Relaxed point defects in SbGa5Zn6Se16 (P-4)

Each is one defect in a periodic cell, named by the atoms that it adds and removes. Nearby atoms may have rearranged, and its site needn't be the most stable one. Unless it was free, the lattice is the bulk crystal's, which may come from another functional.

One interstitial Ag atom (AgGa10Sb2Se32Zn12, net moment 0.8 μB), relaxed in r2SCAN+rVV10 with the lattice free:
57
Lattice="-7.7866 -7.7946 -0.0198 -7.794 7.8018 -0.0032 23.3542 -0.023 -11.2307" pbc="T T T"
Zn 15.597 -3.877 -11.167
Ga 11.723 -3.806 -11.187
Zn 19.492 -0.094 -11.218
Ga 11.693 3.901 -11.233
Zn 15.568 3.993 -11.062
Se 13.64 -3.997 -9.75
Se 9.788 -3.754 -9.762
Se 9.773 4.048 -9.772
Se 9.822 -0.11 -9.704
Se 5.845 0.148 -9.679
Se 13.582 0.145 -9.688
Se 13.582 3.789 -9.727
Se 17.666 -0.131 -9.59
Zn 13.66 -1.977 -8.452
Zn 9.785 -5.771 -8.435
Zn 5.866 -2.001 -8.44
Zn 9.76 2.045 -8.447
Se 7.704 -5.825 -7.111
Se 3.802 -1.884 -7.124
Se 7.921 -1.944 -7.11
Se 11.592 -1.917 -7.125
Se 4.059 1.968 -7.103
Se 7.705 1.971 -7.088
Se 11.823 1.957 -7.094
Se 7.918 5.888 -7.108
Ga 3.983 -3.851 -5.709
Ga 7.83 -3.888 -5.657
Ga 0.03 0.032 -5.656
Ga 7.744 0.002 -5.67
Ga 11.763 0.003 -5.666
Ga 3.909 3.932 -5.67
Ga 7.746 3.942 -5.686
Ga 3.904 0.038 -5.637
Se 1.971 -3.765 -4.316
Se -5.824 -0.128 -4.308
Se -1.939 -3.721 -4.209
Se -1.92 -0.093 -4.186
Se 5.839 -0.089 -4.166
Se 1.966 0.178 -4.183
Se 1.973 3.741 -4.205
Se -1.909 4.056 -4.195
Zn -2.137 -5.795 -2.918
Zn -1.904 1.983 -2.893
Zn -5.758 -2.086 -2.755
Zn 2.049 -1.823 -2.77
Ag -5.761 1.943 -2.801
Se -7.928 -2.084 -1.648
Se 0.198 2.05 -1.556
Se -4.059 -5.782 -1.477
Se -3.731 -1.963 -1.475
Se -0.099 -1.96 -1.531
Se -7.938 2.174 -1.469
Se -3.731 5.858 -1.478
Se -3.719 1.986 -1.289
Zn -11.617 0.049 -0.103
Sb -7.734 -7.737 -0.021
Sb -7.727 -0.016 -0.02
